Relaxed structures from a DFT study of the aqueous equilibrium [In(NO3)2(H2O)4]⁺ + NO3⁻ ⇌ [In(NO3)3(H2O)3] + H2O; ligand, in any protonation state: nitrate

They can include metastable forms and fragments. Learned potentials proposed many of the starting structures.

A dissolved species (6 H, 1 In, 3 N and 12 O atoms, singlet), relaxed in B3LYP-D4 in a continuum of water:
22
pbc="F F F"
In 0.167 -0.221 0.15
O -1.479 -1.275 1.138
N -2.507 -1.725 0.484
O -3.379 -2.297 1.129
O -2.562 -1.563 -0.738
O 0.095 1.25 1.799
N -0.501 2.394 1.842
O -0.436 3.028 2.89
O -1.109 2.816 0.848
O 1.962 0.88 -0.499
N 2.537 0.844 -1.656
O 3.412 1.674 -1.879
O 2.201 -0.01 -2.487
O 1.489 -1.387 1.473
O 0.411 -1.773 -1.381
O -1.064 1.008 -1.19
H -1.899 0.558 -1.413
H 1.024 -1.395 -2.051
H 1.065 -1.714 2.286
H 2.297 -0.923 1.758
H -0.427 -1.977 -1.836
H -1.297 1.808 -0.665

A dissolved species (8 H, 1 In, 3 N and 13 O atoms, singlet), relaxed in B3LYP-D4 in a continuum of water:
25
pbc="F F F"
In 0.278 -0.161 -0.026
O 1.257 0.113 2.054
N 1.197 -0.685 3.053
O 1.33 -0.22 4.183
O 1.021 -1.902 2.856
O -1.174 1.231 -1.231
N -1.028 1.917 -2.295
O -0.052 1.699 -3.045
O -1.861 2.781 -2.562
O -1.244 0.691 1.435
N -2.524 0.744 1.359
O -3.144 -0.119 0.711
O -3.105 1.645 1.957
O 1.627 -1.944 0.221
O 0.965 -0.586 -2.117
O 1.539 1.656 -0.141
O -1.27 -1.703 -0.326
H 1.391 -2.692 -0.354
H 1.503 -2.249 1.151
H 0.733 0.217 -2.651
H 1.927 -0.706 -2.194
H 1.737 1.924 -1.056
H 2.393 1.608 0.322
H -1.369 -1.969 -1.257
H -2.127 -1.29 -0.047

A dissolved species (4 H, 1 In, 3 N and 11 O atoms, singlet), relaxed in B3LYP-D4 in a continuum of water:
19
pbc="F F F"
In 0.006 -0.163 0.139
O 1.892 0.844 1.102
N 2.372 1.198 -0.019
O 1.672 0.873 -1.038
O 3.417 1.803 -0.124
O -0.77 -0.752 -1.938
N -1.843 -1.295 -1.514
O -1.997 -1.272 -0.25
O -2.655 -1.794 -2.261
O -1.088 2.259 -1.523
N -1.399 2.507 -0.361
O -2.002 3.516 -0.013
O -1.08 1.657 0.576
O -0.433 -0.684 2.239
O 1.124 -2.06 -0.02
H 1.619 -2.152 -0.854
H -0.955 -1.498 2.355
H 1.769 -2.207 0.695
H 0.351 -0.78 2.808

A dissolved species (6 H, 1 In, 3 N and 12 O atoms, singlet), relaxed in B3LYP-D4 in a continuum of water:
22
pbc="F F F"
In -0.08 -0.05 -0.185
O -1.977 -0.821 0.615
N -2.292 -2.074 0.697
O -3.313 -2.361 1.312
O -1.569 -2.922 0.16
O -0.123 1.457 1.433
N -0.561 2.67 1.409
O -0.441 3.337 2.43
O -1.083 3.122 0.378
O 1.721 0.872 -1.045
N 2.908 0.917 -0.535
O 3.743 1.608 -1.107
O 3.166 0.274 0.491
O 1.046 -1.248 1.267
O -0.014 -1.599 -1.755
O -1.185 1.246 -1.559
H -2.061 0.901 -1.807
H 0.882 -1.862 -2.029
H 1.979 -0.943 1.179
H 1.035 -2.203 1.079
H -0.444 -2.398 -1.384
H -1.337 2.076 -1.045

A dissolved species with 12 outer waters (30 H, 1 In, 3 N and 24 O atoms, singlet), relaxed in B3LYP-D4 in a continuum of water:
58
pbc="F F F"
In -0.98 0.911 -0.116
O -2.209 0.886 2.778
N -3.096 0.39 2.08
O -4.137 -0.074 2.533
O -2.927 0.353 0.796
O 0.074 3.759 -0.798
N -1.078 3.962 -0.41
O -1.571 5.083 -0.307
O -1.821 2.949 -0.092
O 0.835 0.835 -1.48
N 1.051 1.353 -2.618
O 2.233 1.386 -3.013
O 0.125 1.797 -3.302
O 0.446 1.548 1.364
O -0.506 -1.202 0.024
O -2.111 0.702 -2.008
H -1.56 1.141 -2.691
H 0.479 -1.36 0.17
H 0.729 0.84 2.013
H 1.315 1.908 0.991
H -0.954 -1.719 0.769
H -2.13 -0.265 -2.258
O -3.766 -3.799 1.271
H -4.429 -3.731 1.976
H -4.016 -3.1 0.612
O -0.828 -1.31 4.198
H -1.1 -1.881 3.436
H -1.393 -0.524 4.109
O 2.829 2.325 0.609
H 3.214 1.504 0.231
H 2.912 2.975 -0.127
O 2.004 -1.629 0.674
H 1.937 -1.163 1.54
H 2.639 -1.108 0.13
O 3.167 3.937 -1.644
H 4.082 4.238 -1.752
H 3.053 3.248 -2.322
O -1.977 -1.95 -2.219
H -1.627 -2.451 -2.97
H -1.28 -1.945 -1.527
O 0.925 -4.142 1.344
H 1.443 -3.351 1.08
H 1.426 -4.538 2.073
O -4.24 -1.823 -0.556
H -3.553 -1.988 -1.236
H -3.906 -1.034 -0.085
O 3.669 0.034 -0.802
H 4.599 -0.161 -0.994
H 3.29 0.381 -1.635
O 1.375 -0.317 3.012
H 2.003 0.029 3.665
H 0.617 -0.708 3.528
O 2.724 2.902 -5.416
H 3.685 2.859 -5.528
H 2.547 2.372 -4.614
O -1.367 -2.74 1.948
H -0.639 -3.393 1.811
H -2.227 -3.197 1.754

A dissolved species with 12 outer waters (28 H, 1 In, 3 N and 23 O atoms, singlet), relaxed in B3LYP-D4 in a continuum of water:
55
pbc="F F F"
In 1.024 -0.721 -1.134
O 3.078 -0.483 0.043
N 3.746 -0.315 -1.02
O 3.07 -0.354 -2.104
O 4.946 -0.13 -1.021
O 0.482 -1.155 -3.456
N -0.724 -0.85 -3.284
O -1.034 -0.516 -2.076
O -1.555 -0.858 -4.165
O 0.802 1.798 -3.016
N 0.913 2.281 -1.887
O 0.948 3.491 -1.676
O 0.998 1.481 -0.875
O 0.033 -0.941 0.769
O 1.424 -2.834 -1.151
H 0.622 -3.373 -1.438
H -0.549 -0.157 1.048
H 1.67 -3.171 -0.236
H 0.705 -1.081 1.503
O -0.755 -4.147 -1.831
H -1.393 -3.691 -1.234
H -0.761 -5.077 -1.557
O -1.46 1.054 1.507
H -1.996 1.277 0.704
H -0.767 1.746 1.62
O 0.808 5.029 0.808
H 0.827 4.59 -0.064
H -0.056 5.467 0.845
O 2.08 -3.695 1.271
H 1.493 -4.402 1.579
H 1.945 -2.956 1.9
O 0.865 2.478 1.849
H 1.148 2.094 0.998
H 0.827 3.445 1.662
O 0.887 0.798 4.105
H -0.068 0.572 4.196
H 0.91 1.459 3.379
O -1.86 0.19 4.076
H -1.88 0.46 3.128
H -1.998 -0.769 4.066
O -2.985 1.263 -0.74
H -3.601 0.579 -0.386
H -2.422 0.777 -1.368
O 1.874 -1.236 2.655
H 1.549 -0.531 3.285
H 2.666 -0.857 2.241
O -4.465 -0.794 0.427
H -3.741 -1.451 0.322
H -4.521 -0.633 1.382
O 0.658 3.592 -5.273
H 0.708 3.03 -4.476
H 0.791 4.492 -4.94
O -2.248 -2.384 -0.266
H -2.142 -1.772 -1.017
H -1.518 -2.109 0.324
